Relaxed point defects in Cu3Ga3Te4Se2 (C2)

Each is one defect in a periodic cell, named by the atoms that it adds and removes. Nearby atoms may have rearranged, and its site needn't be the most stable one. Unless it was free, the lattice is the bulk crystal's, which may come from another functional.

Pt in place of one Cu atom (Cu23Ga24PtSe16Te32, charge +1, atomic moments summing to 1.5 μB), relaxed in r2SCAN+rVV10:
96
Lattice="0 -11.7493 0 1.902 -5.8747 -11.565 17.691 2.9373 0.0205" pbc="T T T"
Cu 12.26 -11.668 -11.211
Cu 12.263 -5.794 -11.215
Te 4.674 -13.221 -11.04
Te 4.677 -7.362 -11.042
Ga 15.066 -14.745 -10.765
Ga 15.059 -8.871 -10.766
Te 7.61 -16.12 -10.662
Te 7.636 -10.224 -10.595
Ga 18.024 -11.794 -10.33
Ga 18.025 -5.933 -10.325
Te 10.531 -13.227 -10.187
Te 10.528 -7.347 -10.198
Cu 2.9 -11.778 -9.908
Cu 2.869 -5.951 -9.941
Se 13.432 -10.313 -9.609
Se 13.438 -4.441 -9.613
Pt 5.996 -14.616 -9.283
Cu 5.965 -8.758 -9.349
Te 16.3 -13.244 -9.017
Te 16.296 -7.376 -9.015
Ga 8.806 -11.799 -8.837
Ga 8.766 -5.953 -8.849
Se 19.108 -10.324 -8.659
Se 19.096 -4.463 -8.649
Ga 11.791 -8.883 -8.477
Ga 11.791 -3.019 -8.481
Te 4.241 -10.308 -8.309
Te 4.194 -4.501 -8.343
Cu 14.572 -11.691 -7.989
Cu 14.574 -5.812 -7.992
Se 7.106 -7.381 -7.735
Se 7.151 -13.169 -7.64
Cu 17.626 -8.841 -7.415
Cu 17.619 -2.967 -7.412
Te 10.04 -10.266 -7.126
Te 10.019 -4.408 -7.147
Ga 2.518 -14.724 -7.013
Ga 2.509 -8.857 -7
Te 12.917 -13.167 -6.721
Te 12.925 -7.285 -6.72
Ga 5.499 -5.938 -6.566
Ga 5.478 -11.759 -6.519
Te 15.855 -10.291 -6.295
Te 15.859 -4.419 -6.295
Cu 8.295 -8.716 -6.124
Cu 8.311 -2.854 -6.102
Se 0.951 -10.318 -5.785
Se 18.64 -1.496 -5.771
Cu 11.317 -11.656 -5.418
Cu 11.306 -5.785 -5.43
Te 3.736 -13.232 -5.253
Te 3.729 -7.348 -5.252
Ga 14.109 -8.86 -4.979
Ga 14.109 -2.99 -4.986
Te 6.678 -10.195 -4.798
Te 6.673 -4.356 -4.833
Ga 17.082 -5.92 -4.548
Ga 17.082 -0.036 -4.545
Te 9.577 -7.345 -4.409
Te 9.584 -1.463 -4.401
Cu 1.964 -11.785 -4.133
Cu 1.945 -5.905 -4.142
Se 12.481 -10.305 -3.815
Se 12.482 -4.436 -3.831
Cu 5.011 -2.896 -3.571
Cu 5.005 -8.742 -3.543
Te 15.355 -7.367 -3.235
Te 15.35 -1.488 -3.239
Ga 7.811 -11.83 -3.068
Ga 7.82 -5.948 -3.07
Se 18.155 -4.442 -2.881
Se 0.474 -1.511 -2.892
Ga 10.825 -8.881 -2.689
Ga 10.834 -3.017 -2.694
Te 3.284 -10.309 -2.536
Te 3.286 -4.449 -2.534
Cu 13.62 -5.816 -2.214
Cu 13.626 0.067 -2.206
Se 6.158 -1.523 -1.961
Se 6.154 -7.365 -1.938
Cu 16.681 -8.841 -1.638
Cu 16.666 -2.966 -1.645
Te 9.07 -4.411 -1.355
Te 9.055 -10.291 -1.345
Ga 1.552 -8.857 -1.236
Ga 1.562 -2.985 -1.231
Te 11.976 -7.294 -0.936
Te 11.977 -1.418 -0.942
Ga 4.556 -5.91 -0.773
Ga 4.523 -0.089 -0.819
Te 14.905 -4.421 -0.517
Te 14.921 1.456 -0.511
Cu 7.335 -8.715 -0.34
Cu 7.344 -2.849 -0.345
Se 17.684 -7.37 0.017
Se 0.002 -4.451 -0.008

Pt in place of one Cu atom (Cu23Ga24PtSe16Te32, atomic moments summing to 0.8 μB), relaxed in r2SCAN+rVV10:
96
Lattice="0 -11.7493 0 1.902 -5.8747 -11.565 17.691 2.9373 0.0205" pbc="T T T"
Cu 12.242 -11.66 -11.203
Cu 12.253 -5.789 -11.212
Te 4.583 -13.183 -11.011
Te 4.679 -7.348 -11.036
Ga 15.043 -14.729 -10.764
Ga 15.054 -8.868 -10.76
Te 7.668 -16.151 -10.621
Te 7.621 -10.229 -10.588
Ga 18.023 -11.789 -10.323
Ga 18 -5.906 -10.326
Te 10.515 -13.219 -10.177
Te 10.544 -7.367 -10.189
Cu 2.845 -11.722 -9.896
Cu 2.866 -5.938 -9.928
Se 13.436 -10.32 -9.603
Se 13.425 -4.433 -9.609
Pt 5.992 -14.617 -9.364
Cu 5.959 -8.752 -9.34
Te 16.296 -13.243 -9.013
Te 16.287 -7.367 -9.012
Ga 8.776 -11.811 -8.821
Ga 8.795 -5.974 -8.845
Se 19.093 -10.313 -8.654
Se 19.091 -4.456 -8.645
Ga 11.788 -8.898 -8.474
Ga 11.775 -3.016 -8.475
Te 4.194 -4.453 -8.367
Te 4.232 -10.301 -8.3
Cu 14.572 -11.691 -7.977
Cu 14.561 -5.807 -7.988
Se 7.138 -13.214 -7.655
Se 7.106 -7.372 -7.731
Cu 17.619 -8.825 -7.406
Cu 17.617 -2.958 -7.404
Te 10.024 -10.266 -7.119
Te 10.015 -4.408 -7.136
Ga 2.512 -14.717 -7.015
Ga 2.508 -8.849 -6.994
Te 12.908 -13.162 -6.719
Te 12.912 -7.287 -6.719
Ga 5.489 -5.91 -6.591
Ga 5.502 -11.775 -6.54
Te 15.854 -10.284 -6.288
Te 15.847 -4.41 -6.293
Cu 8.283 -8.707 -6.113
Cu 8.311 -2.847 -6.087
Se 0.949 -10.307 -5.775
Se 18.637 -1.49 -5.759
Cu 11.307 -11.652 -5.412
Cu 11.298 -5.783 -5.419
Te 3.739 -13.225 -5.256
Te 3.73 -7.33 -5.257
Ga 14.105 -8.854 -4.979
Ga 14.098 -2.982 -4.98
Te 6.669 -10.197 -4.794
Te 6.667 -4.354 -4.83
Ga 17.076 -5.909 -4.547
Ga 17.08 -0.033 -4.538
Te 9.569 -7.342 -4.396
Te 9.587 -1.465 -4.385
Cu 1.978 -11.773 -4.124
Cu 1.947 -5.897 -4.128
Se 12.483 -10.301 -3.818
Se 12.479 -4.433 -3.821
Cu 5 -2.896 -3.569
Cu 4.995 -8.736 -3.541
Te 15.35 -7.361 -3.235
Te 15.343 -1.483 -3.236
Ga 7.809 -11.826 -3.059
Ga 7.803 -5.95 -3.058
Se 18.15 -4.438 -2.884
Se 18.164 1.439 -2.873
Ga 10.822 -8.889 -2.691
Ga 10.829 -3.018 -2.682
Te 3.286 -10.301 -2.507
Te 3.278 -4.445 -2.51
Cu 13.617 -5.813 -2.203
Cu 13.618 0.068 -2.202
Se 6.155 -1.523 -1.96
Se 6.136 -7.363 -1.923
Cu 16.673 -8.838 -1.638
Cu 16.667 -2.96 -1.642
Te 9.056 -4.407 -1.35
Te 9.056 -10.281 -1.345
Ga 1.546 -8.839 -1.219
Ga 1.555 -2.965 -1.223
Te 11.955 -7.283 -0.938
Te 11.972 -1.417 -0.934
Ga 4.555 -0.068 -0.783
Ga 4.517 -5.934 -0.737
Te 14.905 -4.412 -0.511
Te 14.895 1.474 -0.511
Cu 7.337 -8.705 -0.338
Cu 7.328 -2.845 -0.336
Se 17.676 -7.367 0.019
Se 17.66 -1.467 0.009

Pt in place of one Cu atom (Cu23Ga24PtSe16Te32, charge +2, atomic moments summing to 0.7 μB), relaxed in r2SCAN+rVV10:
96
Lattice="0 -11.7493 0 1.902 -5.8747 -11.565 17.691 2.9373 0.0205" pbc="T T T"
Cu 12.241 -11.664 -11.211
Cu 12.257 -5.787 -11.199
Te 4.658 -13.203 -11.066
Te 4.688 -7.346 -11.046
Ga 15.066 -14.732 -10.759
Ga 15.076 -8.868 -10.74
Te 7.623 -16.097 -10.614
Te 7.625 -10.223 -10.608
Ga 18.043 -11.79 -10.329
Ga 18.041 -5.91 -10.33
Te 10.523 -13.241 -10.189
Te 10.521 -7.34 -10.174
Cu 2.899 -11.764 -9.922
Cu 2.902 -5.916 -9.93
Se 13.422 -10.318 -9.61
Se 13.425 -4.434 -9.601
Cu 5.906 -14.654 -9.418
Cu 5.962 -8.753 -9.357
Te 16.308 -13.238 -9.014
Te 16.32 -7.368 -9.003
Ga 8.768 -11.836 -8.855
Ga 8.753 -5.935 -8.835
Se 1.43 -13.255 -8.682
Se 19.113 -4.442 -8.659
Ga 11.783 -8.896 -8.47
Ga 11.791 -3.003 -8.456
Te 4.233 -10.3 -8.327
Te 4.22 -4.444 -8.326
Cu 14.58 -11.682 -8.002
Cu 14.576 -5.819 -8.006
Se 7.03 -13.266 -7.822
Se 7.096 -7.378 -7.731
Cu 17.639 -8.853 -7.413
Cu 17.628 -2.967 -7.418
Te 9.997 -10.286 -7.129
Te 10.007 -4.41 -7.069
Ga 2.509 -14.728 -7.011
Ga 2.509 -8.851 -7.011
Te 12.94 -13.159 -6.713
Te 12.922 -7.283 -6.723
Ga 5.478 -11.801 -6.582
Ga 5.468 -5.939 -6.585
Te 15.858 -10.292 -6.299
Te 15.859 -4.421 -6.304
Cu 8.273 -8.719 -6.126
Pt 8.245 -2.775 -6.066
Se 0.953 -10.311 -5.786
Se 0.951 -4.438 -5.787
Cu 11.349 -11.628 -5.447
Cu 11.313 -5.807 -5.401
Te 3.721 -13.219 -5.262
Te 3.727 -7.359 -5.249
Ga 14.124 -8.857 -4.978
Ga 14.127 -2.994 -4.976
Te 6.676 -10.245 -4.833
Te 6.63 -4.375 -4.811
Ga 17.087 -5.914 -4.552
Ga 17.089 -0.043 -4.547
Te 9.573 -7.368 -4.405
Te 9.685 -1.468 -4.369
Cu 1.953 -11.78 -4.129
Cu 1.957 -5.913 -4.134
Se 12.496 -10.303 -3.815
Se 12.5 -4.449 -3.817
Cu 5.018 -8.77 -3.569
Cu 5 -2.865 -3.568
Te 15.36 -7.365 -3.23
Te 15.356 -1.489 -3.232
Ga 7.838 -11.837 -3.083
Ga 7.832 -5.958 -3.058
Se 18.156 -4.44 -2.881
Se 18.163 1.432 -2.877
Ga 10.842 -8.893 -2.682
Ga 10.896 -3.025 -2.64
Te 3.293 -10.316 -2.535
Te 3.299 -4.444 -2.544
Cu 13.633 -5.824 -2.195
Cu 13.632 0.063 -2.202
Se 6.155 -7.389 -1.956
Se 6.166 -1.509 -1.955
Cu 16.686 -8.842 -1.635
Cu 16.675 -2.968 -1.634
Te 9.069 -10.291 -1.353
Te 9.061 -4.39 -1.349
Ga 1.562 -8.847 -1.242
Ga 1.569 -2.97 -1.234
Te 11.963 -7.284 -0.93
Te 11.997 -1.402 -0.901
Ga 4.553 -5.929 -0.788
Ga 4.552 -0.054 -0.79
Te 14.91 -4.416 -0.508
Te 14.909 1.466 -0.512
Cu 7.336 -8.727 -0.349
Cu 7.334 -2.83 -0.332
Se 0.004 -10.307 -0.011
Se 17.691 -1.491 0.004

Pt in place of one Cu atom (Cu53Ga54PtSe36Te72, charge -1), relaxed in r2SCAN+rVV10:
216
Lattice="2.853 0 -17.3476 0 17.624 0 18.642 8.812 -5.762" pbc="T T T"
Ga 19.954 11.712 -21.885
Ga 19.932 17.599 -21.893
Ga 19.929 23.453 -21.884
Se 15.343 7.318 -21.168
Se 15.342 13.189 -21.173
Se 15.344 19.057 -21.18
Te 18.212 10.259 -20.588
Te 18.212 16.13 -20.588
Te 18.197 22 -20.585
Se 21.006 24.915 -20.211
Ga 13.68 20.47 -20.054
Ga 13.678 8.73 -20.04
Ga 13.68 14.604 -20.047
Cu 16.483 11.811 -19.553
Cu 16.479 17.68 -19.555
Cu 16.469 23.553 -19.547
Cu 19.524 8.787 -18.974
Cu 19.537 14.651 -18.985
Cu 19.525 20.532 -18.982
Te 11.914 7.341 -18.7
Te 11.925 13.212 -18.701
Te 11.926 19.087 -18.709
Te 14.823 10.333 -18.29
Te 14.817 16.208 -18.292
Te 14.806 22.081 -18.289
Ga 7.36 5.824 -18.126
Ga 7.391 11.7 -18.118
Ga 7.436 17.57 -18.115
Te 17.763 13.208 -17.855
Te 17.753 19.082 -17.856
Te 17.752 24.956 -17.855
Cu 10.178 8.895 -17.676
Cu 10.2 14.776 -17.685
Cu 10.219 20.676 -17.712
Se 20.523 10.249 -17.308
Se 20.536 21.997 -17.324
Cu 13.196 5.966 -16.979
Cu 13.207 11.832 -16.987
Cu 13.202 17.709 -16.989
Te 5.604 4.446 -16.81
Te 5.635 10.27 -16.814
Te 5.641 16.16 -16.817
Ga 16.003 14.633 -16.558
Ga 15.992 20.51 -16.552
Ga 16.004 8.765 -16.544
Te 8.571 7.378 -16.381
Te 8.578 13.274 -16.382
Te 8.623 19.158 -16.423
Ga 18.978 11.706 -16.097
Ga 18.983 17.581 -16.11
Ga 18.976 23.458 -16.105
Te 11.46 4.41 -15.961
Te 11.476 10.273 -15.968
Te 11.49 16.136 -15.964
Cu 3.839 5.879 -15.697
Cu 3.871 11.725 -15.693
Cu 3.841 17.578 -15.701
Se 14.385 7.318 -15.387
Se 14.396 13.178 -15.395
Se 14.378 19.063 -15.389
Pt 6.935 2.994 -15.133
Cu 6.919 8.862 -15.117
Cu 6.916 14.753 -15.12
Te 17.249 10.254 -14.792
Te 17.25 16.129 -14.809
Te 17.247 22.003 -14.804
Ga 9.701 17.553 -14.667
Ga 9.694 5.789 -14.598
Ga 9.72 11.671 -14.627
Se 2.39 4.359 -14.452
Se 2.381 10.241 -14.453
Se 20.066 19.053 -14.437
Se 20.057 24.924 -14.429
Ga 12.735 8.741 -14.252
Ga 12.738 14.595 -14.27
Ga 12.709 20.481 -14.267
Te 5.193 7.308 -14.082
Te 5.188 13.196 -14.084
Te 5.165 19.03 -14.109
Cu 15.527 11.811 -13.77
Cu 15.521 17.682 -13.774
Cu 15.519 23.556 -13.769
Se 8.059 10.248 -13.505
Se 8.051 16.141 -13.508
Se 8.083 4.376 -13.449
Cu 18.574 8.788 -13.187
Cu 18.575 14.658 -13.203
Cu 18.575 20.536 -13.195
Te 10.984 7.354 -12.916
Te 10.971 13.217 -12.92
Te 10.958 19.081 -12.933
Ga 3.479 2.859 -12.789
Ga 3.476 8.765 -12.785
Ga 3.46 14.65 -12.772
Te 13.873 10.346 -12.5
Te 13.865 16.202 -12.507
Te 13.857 22.082 -12.509
Ga 6.406 17.577 -12.355
Ga 6.474 5.829 -12.329
Ga 6.443 11.697 -12.346
Te 16.802 13.212 -12.083
Te 16.798 19.087 -12.079
Te 16.8 24.958 -12.074
Cu 9.252 8.912 -11.9
Cu 9.239 14.79 -11.916
Cu 9.263 20.645 -11.873
Se 1.902 7.314 -11.568
Se 19.586 16.136 -11.557
Se 19.589 22.007 -11.542
Cu 12.26 5.975 -11.2
Cu 12.255 11.846 -11.203
Cu 12.246 17.713 -11.213
Te 4.696 4.393 -11.056
Te 4.688 10.274 -11.032
Te 4.676 16.132 -11.01
Ga 15.055 8.771 -10.762
Ga 15.054 14.638 -10.769
Ga 15.043 20.515 -10.769
Te 7.634 7.426 -10.579
Te 7.632 13.273 -10.608
Te 7.621 19.142 -10.614
Ga 18.034 11.721 -10.336
Ga 18.027 17.59 -10.331
Ga 18.029 23.467 -10.321
Te 10.532 10.284 -10.184
Te 10.522 16.151 -10.187
Te 10.535 22.034 -10.177
Cu 2.93 5.837 -9.926
Cu 2.919 11.723 -9.91
Cu 2.906 17.592 -9.905
Se 13.44 7.32 -9.602
Se 13.439 13.19 -9.605
Se 13.427 19.062 -9.61
Cu 5.967 2.996 -9.349
Cu 5.965 8.88 -9.326
Cu 5.973 14.734 -9.328
Te 16.313 10.26 -9.024
Te 16.301 16.135 -9.025
Te 16.3 22.006 -9.024
Ga 8.753 17.551 -8.858
Ga 8.768 5.805 -8.846
Ga 8.767 11.674 -8.849
Se 1.429 4.369 -8.675
Se 19.108 13.19 -8.68
Se 19.109 19.06 -8.659
Ga 11.779 8.736 -8.479
Ga 11.778 14.607 -8.482
Ga 11.775 20.484 -8.476
Te 4.238 1.443 -8.309
Te 4.237 7.312 -8.309
Te 4.238 13.187 -8.296
Cu 14.584 11.812 -7.991
Cu 14.574 17.686 -7.995
Cu 14.576 23.56 -7.987
Se 7.108 4.376 -7.728
Se 7.11 10.256 -7.719
Se 7.104 16.127 -7.718
Cu 17.63 8.791 -7.409
Cu 17.621 14.66 -7.423
Cu 17.623 20.54 -7.415
Te 10.024 7.343 -7.133
Te 10.017 13.218 -7.137
Te 10.014 19.087 -7.142
Ga 2.517 2.904 -7.003
Ga 2.516 8.773 -7.006
Ga 2.511 14.654 -6.998
Te 12.922 10.338 -6.726
Te 12.923 16.205 -6.728
Te 12.917 22.085 -6.721
Ga 5.493 5.821 -6.56
Ga 5.498 11.699 -6.555
Ga 5.49 17.583 -6.554
Te 15.862 13.205 -6.289
Te 15.85 19.089 -6.298
Te 15.859 24.958 -6.291
Cu 8.292 8.905 -6.122
Cu 8.292 14.783 -6.119
Cu 8.29 20.656 -6.123
Se 0.955 1.445 -5.782
Se 18.627 16.147 -5.777
Cu 11.31 5.969 -5.419
Cu 11.307 11.84 -5.424
Cu 11.307 17.711 -5.431
Te 3.734 10.28 -5.258
Te 3.736 4.399 -5.248
Te 3.73 16.156 -5.247
Ga 14.109 8.768 -4.985
Ga 14.111 14.635 -4.987
Ga 14.1 20.512 -4.988
Te 6.679 7.399 -4.824
Te 6.685 13.265 -4.822
Te 6.68 19.15 -4.816
Te 9.578 10.274 -4.404
Te 9.582 16.152 -4.406
Te 9.577 22.028 -4.406
Cu 1.964 5.861 -4.139
Cu 1.964 11.726 -4.128
Cu 1.972 17.615 -4.11
Cu 5.027 8.885 -3.567
Cu 5.016 14.733 -3.573
Cu 5.011 2.989 -3.546
Ga 7.811 5.792 -3.06
Ga 7.821 11.668 -3.058
Ga 7.816 17.538 -3.063
Se 0.476 16.119 -2.889
Te 3.288 1.446 -2.49
Te 3.287 7.341 -2.545
Te 3.285 13.192 -2.519
Se 6.169 16.095 -1.964
Se 6.148 4.384 -1.943
Se 6.157 10.252 -1.936
Ga 1.57 2.944 -1.209
Ga 1.561 8.779 -1.23
Ga 1.566 14.661 -1.208
Se 0.007 1.453 -0.004
Se -0.002 13.192 -0.001

Co in place of one Cu atom (CoCu23Ga24Se16Te32, charge +2, atomic moments summing to 1.9 μB), loosely relaxed in r2SCAN+rVV10:
96
Lattice="0 -11.7493 0 1.902 -5.8747 -11.565 17.691 2.9373 0.0205" pbc="T T T"
Se 19.589 -13.241 -11.531
Cu 12.245 -11.658 -11.213
Cu 12.255 -5.792 -11.214
Te 4.684 -13.217 -11.033
Te 4.683 -7.345 -11.049
Ga 15.054 -14.735 -10.764
Ga 15.069 -8.865 -10.763
Te 7.647 -16.093 -10.593
Te 7.615 -10.214 -10.606
Ga 18.012 -5.935 -10.351
Ga 18.003 -11.772 -10.301
Te 10.519 -13.221 -10.194
Te 10.537 -7.36 -10.189
Cu 2.912 -11.779 -9.911
Co 2.876 -5.909 -9.92
Se 13.433 -10.314 -9.612
Se 13.427 -4.44 -9.611
Cu 5.961 -14.64 -9.358
Cu 5.957 -8.747 -9.337
Te 16.29 -13.248 -9.003
Te 16.297 -7.365 -9.002
Ga 8.762 -11.824 -8.85
Ga 8.794 -5.956 -8.843
Se 19.11 -10.31 -8.652
Se 19.113 -4.453 -8.659
Ga 11.79 -8.896 -8.467
Ga 11.783 -3.014 -8.48
Te 4.239 -10.312 -8.31
Te 4.229 -4.441 -8.296
Cu 14.564 -11.686 -7.987
Cu 14.563 -5.81 -7.986
Se 7.092 -13.257 -7.733
Se 7.117 -7.38 -7.731
Cu 17.617 -8.839 -7.408
Cu 17.636 -2.968 -7.417
Te 10.007 -10.285 -7.132
Te 10.015 -4.402 -7.128
Ga 2.49 -14.709 -6.997
Ga 2.545 -8.861 -6.967
Te 12.912 -13.164 -6.72
Te 12.924 -7.294 -6.709
Ga 5.497 -11.802 -6.561
Ga 5.517 -5.95 -6.547
Te 15.855 -10.293 -6.291
Te 15.867 -4.421 -6.298
Cu 8.287 -8.722 -6.118
Cu 8.282 -2.839 -6.128
Se 0.953 -10.31 -5.785
Se 0.95 -4.438 -5.777
Cu 11.293 -11.667 -5.425
Cu 11.302 -5.79 -5.427
Te 3.742 -13.235 -5.26
Te 3.739 -7.337 -5.227
Ga 14.116 -8.866 -4.968
Ga 14.117 -2.985 -4.991
Te 6.676 -10.232 -4.823
Te 6.668 -4.341 -4.83
Ga 17.086 -5.915 -4.541
Ga 17.081 -0.04 -4.542
Te 9.574 -7.352 -4.409
Te 9.564 -1.479 -4.405
Cu 1.968 -11.794 -4.141
Cu 1.964 -5.891 -4.115
Se 12.476 -10.317 -3.828
Se 12.489 -4.441 -3.835
Cu 5.03 -8.758 -3.558
Cu 5.018 -2.878 -3.555
Te 15.362 -7.364 -3.219
Te 15.35 -1.493 -3.236
Ga 7.817 -11.826 -3.057
Ga 7.818 -5.951 -3.075
Se 0.477 -7.385 -2.887
Se 18.165 1.434 -2.875
Ga 10.834 -8.891 -2.692
Ga 10.839 -3.02 -2.7
Te 3.3 -10.322 -2.547
Te 3.292 -4.423 -2.513
Cu 13.618 -5.815 -2.212
Cu 13.617 0.058 -2.214
Se 6.151 -7.369 -1.946
Se 6.146 -1.505 -1.934
Cu 16.684 -8.841 -1.617
Cu 16.672 -2.969 -1.644
Te 9.058 -4.404 -1.361
Te 9.061 -10.28 -1.349
Ga 1.605 -8.84 -1.241
Ga 1.542 -2.988 -1.233
Te 11.962 -7.285 -0.937
Te 11.972 -1.42 -0.938
Ga 4.547 -5.92 -0.779
Ga 4.573 -0.016 -0.78
Te 14.913 -4.421 -0.521
Te 14.897 1.46 -0.518
Cu 7.337 -8.71 -0.348
Cu 7.337 -2.845 -0.336
Se 17.684 -1.507 0.018

Co in place of one Cu atom (CoCu23Ga24Se16Te32, charge +4, atomic moments summing to 1.9 μB), loosely relaxed in r2SCAN+rVV10:
96
Lattice="0 -11.7493 0 1.902 -5.8747 -11.565 17.691 2.9373 0.0205" pbc="T T T"
Se 19.579 -13.248 -11.538
Cu 12.245 -11.658 -11.212
Cu 12.254 -5.791 -11.213
Te 4.695 -7.361 -11.052
Te 4.684 -13.213 -11.032
Ga 15.062 -14.736 -10.76
Ga 15.076 -8.863 -10.758
Te 7.64 -16.086 -10.594
Te 7.607 -10.207 -10.606
Ga 18.002 -11.773 -10.296
Ga 18.02 -5.931 -10.347
Te 10.523 -13.225 -10.199
Te 10.537 -7.362 -10.196
Cu 2.905 -11.782 -9.913
Co 2.906 -5.897 -9.929
Se 13.43 -10.317 -9.615
Se 13.424 -4.442 -9.612
Cu 5.959 -14.632 -9.357
Cu 5.957 -8.751 -9.324
Te 16.285 -13.249 -8.996
Te 16.299 -7.364 -8.997
Ga 8.763 -11.819 -8.856
Ga 8.794 -5.948 -8.848
Se 19.108 -10.307 -8.653
Se 1.431 -7.373 -8.692
Ga 11.796 -8.891 -8.461
Ga 11.791 -3.005 -8.47
Te 4.237 -10.317 -8.313
Te 4.238 -4.432 -8.284
Cu 14.561 -11.682 -7.991
Cu 14.561 -5.808 -7.993
Se 7.096 -13.259 -7.736
Se 7.124 -7.383 -7.734
Cu 17.621 -8.841 -7.407
Cu 17.639 -2.968 -7.415
Te 10.003 -10.283 -7.128
Te 10.011 -4.399 -7.122
Ga 2.482 -14.709 -6.993
Ga 2.545 -8.857 -6.975
Te 12.917 -13.153 -6.711
Te 12.928 -7.287 -6.705
Ga 5.498 -11.801 -6.564
Ga 5.524 -5.955 -6.544
Te 15.855 -10.298 -6.294
Te 15.866 -4.423 -6.303
Cu 8.277 -8.726 -6.116
Cu 8.275 -2.84 -6.127
Se 0.956 -10.312 -5.787
Se 0.948 -4.444 -5.774
Cu 11.286 -11.668 -5.426
Cu 11.299 -5.792 -5.43
Te 3.741 -13.235 -5.26
Te 3.74 -7.342 -5.228
Ga 14.121 -8.87 -4.964
Ga 14.123 -2.988 -4.985
Te 6.669 -10.225 -4.821
Te 6.663 -4.333 -4.828
Ga 17.088 -5.916 -4.541
Ga 17.083 -0.041 -4.537
Te 9.575 -7.358 -4.415
Te 9.565 -1.483 -4.407
Cu 1.965 -11.796 -4.143
Cu 1.961 -5.901 -4.118
Se 12.472 -10.321 -3.832
Se 12.484 -4.444 -3.837
Cu 5.025 -8.754 -3.551
Cu 5.012 -2.874 -3.555
Te 15.358 -7.365 -3.217
Te 15.345 -1.494 -3.226
Ga 7.814 -11.822 -3.058
Ga 7.818 -5.949 -3.076
Se 0.475 -7.386 -2.886
Se 0.476 -1.503 -2.894
Ga 10.841 -8.887 -2.688
Ga 10.844 -3.017 -2.693
Te 3.299 -10.324 -2.553
Te 3.294 -4.428 -2.523
Cu 13.616 -5.813 -2.217
Cu 13.612 0.061 -2.218
Se 6.156 -7.371 -1.947
Se 6.148 -1.51 -1.936
Cu 16.682 -8.851 -1.625
Cu 16.674 -2.974 -1.643
Te 9.052 -4.404 -1.355
Te 9.059 -10.277 -1.344
Ga 1.607 -8.842 -1.237
Ga 1.542 -2.998 -1.236
Te 11.966 -7.278 -0.932
Te 11.972 -1.413 -0.933
Ga 4.547 -5.92 -0.781
Ga 4.573 -0.016 -0.784
Te 14.91 -4.426 -0.524
Te 14.894 1.453 -0.523
Cu 7.332 -8.712 -0.346
Cu 7.332 -2.847 -0.334
Se 17.682 -1.515 0.016

Co in place of one Cu atom (CoCu23Ga24Se16Te32, atomic moments summing to 1.9 μB), loosely relaxed in r2SCAN+rVV10:
96
Lattice="0 -11.7493 0 1.902 -5.8747 -11.565 17.691 2.9373 0.0205" pbc="T T T"
Cu 12.253 -11.659 -11.211
Cu 12.262 -5.786 -11.211
Te 4.697 -13.219 -11.037
Te 4.641 -7.317 -11.012
Ga 15.063 -14.737 -10.766
Ga 15.062 -8.867 -10.767
Te 7.631 -16.106 -10.603
Te 7.618 -10.217 -10.603
Ga 18.026 -11.77 -10.326
Ga 18.024 -5.936 -10.324
Te 10.521 -13.218 -10.19
Te 10.536 -7.348 -10.182
Cu 2.926 -11.778 -9.908
Co 2.77 -5.91 -9.933
Se 13.439 -10.315 -9.61
Se 13.436 -4.433 -9.61
Cu 5.956 -8.734 -9.35
Cu 5.954 -14.652 -9.339
Te 16.312 -13.243 -9.016
Te 16.294 -7.371 -9.009
Ga 8.758 -11.826 -8.848
Ga 8.766 -5.955 -8.846
Se 19.116 -10.313 -8.654
Se 1.434 -7.43 -8.644
Ga 11.784 -8.897 -8.475
Ga 11.774 -3.017 -8.484
Te 4.248 -10.309 -8.301
Te 4.204 -4.467 -8.344
Cu 14.574 -11.695 -7.986
Cu 14.566 -5.812 -7.984
Se 7.097 -13.255 -7.729
Se 7.108 -7.374 -7.723
Cu 17.621 -8.842 -7.411
Cu 17.654 -2.965 -7.42
Te 10.015 -10.284 -7.136
Te 10.017 -4.408 -7.138
Ga 2.518 -14.727 -7.016
Ga 2.523 -8.889 -6.953
Te 12.914 -13.171 -6.725
Te 12.923 -7.3 -6.713
Ga 5.489 -11.806 -6.558
Ga 5.481 -5.921 -6.577
Te 15.855 -10.294 -6.288
Te 15.871 -4.416 -6.303
Cu 8.29 -8.719 -6.119
Cu 8.289 -2.841 -6.123
Se 0.956 -4.424 -5.782
Se 18.632 -7.394 -5.741
Cu 11.304 -11.662 -5.423
Cu 11.308 -5.786 -5.427
Te 3.74 -13.24 -5.261
Te 3.743 -7.346 -5.239
Ga 14.114 -8.864 -4.97
Ga 14.117 -2.989 -4.995
Te 6.681 -10.236 -4.823
Te 6.669 -4.352 -4.833
Ga 17.08 -5.913 -4.542
Ga 17.083 -0.039 -4.54
Te 9.577 -7.347 -4.407
Te 9.57 -1.472 -4.403
Cu 1.973 -11.799 -4.122
Cu 1.979 -5.881 -4.128
Se 12.484 -10.31 -3.823
Se 12.494 -4.437 -3.833
Cu 5.032 -8.757 -3.556
Cu 5.028 -2.879 -3.555
Te 15.362 -7.366 -3.225
Te 15.349 -1.489 -3.243
Ga 7.807 -11.831 -3.054
Ga 7.81 -5.952 -3.075
Se 18.165 -4.423 -2.894
Se 0.475 -1.517 -2.885
Ga 10.826 -8.892 -2.698
Ga 10.833 -3.019 -2.705
Te 3.298 -10.311 -2.535
Te 3.293 -4.416 -2.51
Cu 13.62 -5.818 -2.207
Cu 13.624 0.063 -2.201
Se 6.156 -7.367 -1.938
Se 6.15 -1.503 -1.93
Cu 16.697 -8.832 -1.611
Cu 16.672 -2.958 -1.643
Te 9.066 -10.282 -1.355
Te 9.066 -4.407 -1.364
Ga 1.584 -8.814 -1.257
Ga 1.56 -2.974 -1.201
Te 11.965 -7.294 -0.939
Te 11.971 -1.423 -0.942
Ga 4.54 -5.916 -0.777
Ga 4.525 -0.056 -0.765
Te 14.91 -4.413 -0.521
Te 14.918 1.459 -0.507
Cu 7.337 -8.719 -0.338
Cu 7.346 -2.845 -0.333
Se 0.023 -10.267 -0.013
Se 17.688 -1.507 0.021
